Relaxed surfaces of InAsTe3 (R3m)

Miller indices refer to the conventional cell with roughly a = 4.1 Å, c = 29.9 Å. A slab's termination, or an adsorbate's site, needn't be the most stable one. Unless it was free, the lattice is the bulk crystal's, which may come from another functional.

A (0001) slab (2 As, 2 In and 6 Te atoms), relaxed in r2SCAN+rVV10 with the first 4 atoms held:
10
Lattice="4.1676 0 0 -2.0838 3.6093 0 0 0 31.0511" pbc="T T F"
In 0 0 12.445
Te 2.084 1.203 14.001
Te 0 2.406 17.05
As 0 0 18.552
Te 0 0 7.16
As 2.084 1.203 8.663
Te 0 2.406 10.478
Te 2.084 1.203 20.367
In 0 2.406 22.348
Te 0 0 23.874

A (11-20) slab (6 As, 6 In and 18 Te atoms), relaxed in r2SCAN+rVV10 with the first 10 atoms held:
30
Lattice="7.2186 0 0 2.4062 9.8796 0 0 0 24.7591" pbc="T T F"
In 7.219 0.026 11.338
Te 4.812 1.583 11.338
Te 2.406 4.631 11.338
As 7.219 6.134 11.338
Te 4.812 7.975 11.338
In 3.609 0.026 13.421
Te 1.203 1.583 13.421
Te 6.015 4.631 13.421
As 3.609 6.134 13.421
Te 8.422 7.975 13.421
Te 5.002 1.406 6.52
Te 2.402 4.803 7.223
Te 4.637 8.283 7.19
As 7.43 6.149 7.439
In 7.181 0.055 7.479
In 3.658 0.476 8.839
Te 5.904 4.719 9.141
As 3.669 6.349 9.096
Te 8.209 8.009 9.215
Te 1.148 1.815 9.335
Te 4.757 1.815 15.424
Te 4.599 8.009 15.544
Te 2.295 4.719 15.618
As 7.278 6.349 15.663
In 7.267 0.476 15.92
In 3.572 0.055 17.28
As 3.82 6.149 17.321
Te 6.011 4.803 17.536
Te 8.247 8.283 17.569
Te 1.392 1.406 18.239

A (0 1 -1 11) slab (6 As, 6 In and 18 Te atoms), relaxed in r2SCAN+rVV10 with the first 14 atoms held:
30
Lattice="4.1676 0 0 2.0838 16.5151 0 0 0 27.7311" pbc="T T F"
In 2.084 1.231 11.397
Te 4.168 8.806 11.488
Te 4.168 3.126 11.925
As 2.084 10.669 11.973
Te 4.168 12.735 12.728
Te 2.084 5.914 13.647
In 2.084 14.854 13.556
Te 2.084 0.234 14.084
As 4.168 7.777 14.132
Te 2.084 9.842 14.887
In 4.168 11.962 15.715
Te 4.168 3.022 15.807
Te 2.084 13.857 16.243
As 2.084 4.885 16.291
Te 4.168 14.402 7.238
As 2.084 16.293 7.945
Te 2.084 1.828 8.515
Te 2.084 6.017 8.843
Te 2.084 11.504 9.282
In 4.168 4.326 9.403
As 4.168 13.361 9.727
Te 2.084 15.468 10.451
Te 4.168 7.014 16.974
Te 2.084 0.169 17.876
In 2.084 9.058 18.071
As 4.168 1.881 18.229
Te 4.168 10.952 18.449
Te 2.084 4.037 19.256
In 4.168 6.024 19.706
Te 2.084 7.803 20.674

A (01-18) slab (6 As, 6 In and 18 Te atoms), relaxed in r2SCAN+rVV10 with the first 10 atoms held:
30
Lattice="4.1676 0 0 0 13.7929 0 0 0 28.5864" pbc="T T F"
Te 0 12.433 12.341
As 2.084 0.556 12.527
Te 0 2.714 12.95
In 2.084 4.937 13.436
Te 0 6.892 13.661
Te 2.084 9.915 14.926
As 0 11.831 15.113
Te 2.084 0.196 15.536
In 0 2.419 16.021
Te 2.084 4.373 16.246
Te 0 3.696 7.301
As 2.084 5.633 7.702
Te 0 11.981 7.82
Te 0 7.837 7.876
In 2.084 10.306 8.511
Te 2.084 1.088 9.683
As 0 2.957 9.925
Te 2.084 5.302 10.315
In 0 7.627 10.794
Te 2.084 9.567 11.224
Te 0 7.489 17.461
As 2.084 9.359 17.86
Te 0 11.607 18.107
Te 0 1.881 18.914
In 2.084 13.732 18.934
Te 2.084 4.937 20.019
As 0 6.665 20.036
Te 2.084 8.977 20.786
In 0 11.037 20.945
Te 2.084 12.916 21.7
